Relaxed surfaces of TaAl2 (Pnma)

Miller indices refer to the conventional cell with roughly a = 5.7 Å, b = 3.8 Å, c = 8.9 Å. A slab's termination, or an adsorbate's site, needn't be the most stable one. Unless it was free, the lattice is the bulk crystal's, which may come from another functional.

A (013) slab (40 Al and 20 Ta atoms), relaxed in r2SCAN:
60
Lattice="5.6718 0 0 0 14.494 0 0 0 24.5244" pbc="T T F"
Al 4.915 5.102 7.34
Al 3.593 12.349 7.34
Al 3.534 2.63 7.439
Al 2.056 5.11 7.366
Al 4.973 9.877 7.439
Al 0.78 12.357 7.366
Al 2.119 0.316 7.501
Al 0.717 7.563 7.501
Ta 5.035 0.182 7.637
Ta 3.473 7.429 7.637
Ta 0.641 2.747 7.83
Ta 2.194 9.994 7.83
Ta 3.507 4.434 9.809
Al 5.049 6.862 9.819
Ta 5.001 11.681 9.809
Al 3.459 14.109 9.819
Al 4.811 2.034 9.864
Al 0.691 4.558 9.928
Al 3.697 9.281 9.864
Al 2.145 11.805 9.928
Al 2.018 2.147 10.012
Ta 2.226 6.993 10.025
Al 0.817 9.394 10.012
Ta 0.61 14.24 10.025
Ta 3.487 1.401 12.165
Al 5.017 3.848 12.153
Al 3.705 6.247 12.183
Ta 5.02 8.648 12.165
Al 3.491 11.095 12.153
Al 4.803 13.494 12.183
Al 0.869 6.401 12.342
Al 1.967 13.648 12.342
Al 0.655 1.554 12.371
Ta 2.184 4.001 12.359
Al 2.181 8.801 12.371
Ta 0.651 11.248 12.359
Al 3.653 3.254 14.512
Ta 5.062 5.655 14.499
Al 4.854 10.501 14.512
Ta 3.445 12.902 14.499
Al 4.981 0.843 14.597
Al 3.527 8.09 14.597
Ta 2.165 0.968 14.715
Al 0.861 3.367 14.661
Al 2.213 5.786 14.706
Ta 0.671 8.215 14.715
Al 1.975 10.614 14.661
Al 0.623 13.033 14.706
Ta 5.03 2.655 16.694
Ta 3.477 9.902 16.694
Ta 0.637 5.219 16.888
Ta 2.199 12.466 16.888
Al 3.553 5.086 17.024
Al 4.955 12.333 17.024
Al 2.137 2.771 17.085
Al 0.699 10.018 17.085
Al 0.757 0.3 17.185
Al 3.616 0.291 17.158
Al 2.079 7.547 17.185
Al 4.892 7.538 17.158

A (210) slab (40 Al and 20 Ta atoms), relaxed in r2SCAN:
60
Lattice="8.8479 0 0 0 9.5259 0 0 0 24.178" pbc="T T F"
Al 2.223 4.452 7.261
Al 2.201 9.215 7.261
Al 0.666 2.004 7.446
Al 6.532 1.997 7.368
Al 3.758 6.767 7.446
Al 6.739 6.76 7.368
Al 8.127 4.444 7.522
Al 5.144 9.207 7.522
Ta 3.577 2.114 7.616
Ta 0.847 6.877 7.616
Ta 5.213 4.381 7.729
Ta 8.059 9.144 7.729
Al 2.054 2.811 9.679
Al 2.37 7.574 9.679
Ta 0.906 0.35 9.778
Al 3.811 0.373 9.756
Ta 7.971 2.725 9.828
Al 0.613 5.136 9.756
Ta 3.517 5.113 9.778
Ta 5.301 7.488 9.828
Al 6.719 0.312 9.895
Al 5.075 2.695 9.855
Al 6.553 5.075 9.895
Al 8.197 7.458 9.855
Al 2.332 1.104 12
Ta 0.886 3.431 12.031
Al 2.092 5.867 12
Ta 3.538 8.194 12.031
Ta 5.31 1.029 12.147
Al 8.219 1.022 12.105
Al 3.796 3.438 12.073
Al 5.052 5.785 12.105
Ta 7.962 5.792 12.147
Al 0.628 8.201 12.073
Al 6.756 3.356 12.178
Al 6.516 8.119 12.178
Ta 3.547 1.735 14.35
Al 0.651 1.766 14.323
Al 2.295 4.148 14.283
Ta 0.877 6.498 14.35
Al 3.773 6.529 14.323
Al 2.129 8.911 14.283
Ta 5.33 4.111 14.4
Al 8.234 4.087 14.422
Al 5.037 8.85 14.422
Ta 7.941 8.874 14.4
Al 6.478 1.65 14.499
Al 6.794 6.413 14.499
Ta 0.789 0.08 16.449
Ta 3.635 4.843 16.449
Ta 8.001 2.347 16.562
Ta 5.271 7.11 16.562
Al 3.704 0.016 16.656
Al 5.09 2.456 16.732
Al 0.72 4.779 16.656
Al 8.181 7.219 16.732
Al 2.108 2.463 16.81
Al 2.316 7.226 16.81
Al 6.647 0.008 16.917
Al 6.625 4.771 16.917

A (012) slab (32 Al and 16 Ta atoms), relaxed in r2SCAN:
48
Lattice="5.6718 0 0 0 11.6987 0 0 0 26.2259" pbc="T T F"
Al 0.611 9.56 7.522
Ta 3.386 9.471 7.7
Al 2.037 7.191 7.907
Al 4.867 7.18 7.861
Al 3.532 4.804 8.399
Ta 0.637 4.99 8.775
Al 2.145 2.576 8.941
Ta 5.063 2.463 9.089
Al 3.691 0.129 9.239
Al 0.815 0.18 9.303
Al 5.009 9.431 9.907
Ta 2.201 9.605 10.067
Ta 3.501 7.037 10.39
Al 0.673 7.188 10.466
Al 4.821 4.723 10.916
Al 2.025 4.858 11.03
Al 3.485 2.348 11.343
Ta 0.634 2.534 11.524
Ta 5.025 11.654 11.807
Al 2.166 0.144 11.931
Al 3.686 9.331 12.325
Al 0.843 9.486 12.44
Al 5.006 6.95 12.781
Ta 2.179 7.156 12.941
Ta 3.492 4.543 13.285
Al 0.666 4.748 13.445
Al 4.828 2.213 13.786
Al 1.986 2.368 13.901
Al 3.506 11.555 14.294
Ta 0.647 0.044 14.419
Ta 5.038 9.165 14.702
Al 2.187 9.351 14.883
Al 3.647 6.84 15.196
Al 0.851 6.976 15.31
Al 4.998 4.511 15.76
Ta 2.17 4.662 15.835
Ta 3.471 2.094 16.159
Al 0.663 2.268 16.319
Al 4.857 11.519 16.923
Al 1.981 11.57 16.987
Ta 0.609 9.235 17.137
Al 3.527 9.123 17.284
Ta 5.035 6.708 17.451
Al 2.14 6.895 17.827
Al 3.635 4.508 18.319
Al 0.805 4.518 18.365
Ta 2.286 2.228 18.526
Al 5.061 2.138 18.704
